Relaxed structures: I4/mmm Ca4Sb2O(001) on I4/mmm CaO2(001)

1 cell of Ca4Sb2O(001) on 2 of CaO2(001), with [100] along [110]; the film is strained by −1.1% and −1.1% in the plane and +0.7% along its normal. The learned potential PET-MAD placed the film on the substrate, for up to three pairs of terminations. DFT then relaxed up to 6 Å on each side of the interface, with the rest of the substrate held and the rest of the film rigid, and the same atoms of each slab alone.

The interface (24 Ca, 27 O and 6 Sb atoms), relaxed in r2SCAN+rVV10:
57
Lattice="3.2731 3.2731 0 -3.2731 3.2731 0 0 0 56" pbc="T T F"
O -0.003 3.264 6.832
O -0.002 6.537 6.832
Ca -1.639 4.902 7.654
Ca 1.634 4.902 7.654
O 0 3.267 8.341
O 0 6.54 8.341
O 1.622 1.641 10.194
O 1.622 4.914 10.194
Ca -0.01 3.274 10.956
Ca 3.264 3.274 10.956
O -1.637 1.637 11.691
O 1.637 1.637 11.691
O 0 0 13.505
O 0 3.273 13.505
Ca -1.637 1.637 14.256
Ca 1.637 1.637 14.256
O 0 0 15.008
O 0 3.273 15.008
O -1.637 1.637 16.822
O 1.637 1.637 16.822
Ca 0 0 17.573
Ca 0 3.273 17.573
O -1.637 1.637 18.325
O 1.637 1.637 18.325
O 0 0 20.139
O 0 3.273 20.139
Ca -1.619 4.911 20.659
Ca -1.601 1.637 21.202
O -3.212 3.285 21.625
O 0.056 3.268 21.624
O -1.617 4.915 23.477
O -1.61 1.635 23.611
Ca -3.248 3.272 23.997
Ca 0.017 3.279 23.979
O 1.639 1.668 24.959
Ca 1.623 1.695 27.199
Sb -1.67 1.715 27.362
O -0.111 0.154 27.463
Ca -0.042 0.088 29.717
O 1.593 1.726 29.721
Ca -0.043 3.362 29.832
Sb -1.68 1.727 32.067
Ca 1.592 1.725 32.503
Ca -1.681 1.727 35.252
Sb 1.591 1.727 35.689
Ca -0.044 0.09 37.97
O -1.681 1.728 37.971
Ca -0.044 3.363 37.971
Sb 1.593 1.727 40.252
Ca -1.681 1.726 40.688
Ca 1.592 1.727 43.437
Sb -1.682 1.727 43.874
Ca -0.044 0.089 46.155
O 1.592 1.726 46.215
Ca -0.047 3.361 46.155
Sb -1.68 1.728 48.46
Ca 1.594 1.726 48.703

The strained slab of I4/mmm Ca4Sb2O(001) alone (12 Ca, 3 O and 6 Sb atoms), relaxed in r2SCAN+rVV10:
21
Lattice="3.2731 3.2731 0 -3.2731 3.2731 0 0 0 34.56" pbc="T T F"
Ca -1.587 4.865 6.539
Sb -1.589 1.593 6.785
O -1.587 4.865 9.024
Ca -3.223 3.229 9.092
Ca 0.049 3.229 9.091
Sb -1.588 1.594 11.386
Ca -1.589 4.865 11.822
Ca -1.59 1.594 14.57
Sb -1.59 4.867 15.008
O -1.589 1.595 17.289
Ca -3.226 3.23 17.288
Ca 0.048 3.23 17.29
Sb -1.588 4.867 19.571
Ca -1.589 1.592 20.007
Ca -1.59 4.867 22.756
Sb -1.59 1.594 23.193
Ca -3.225 3.229 25.474
Ca 0.045 3.228 25.473
O -1.589 4.866 25.533
Sb -1.589 1.595 27.778
Ca -1.587 4.866 28.021
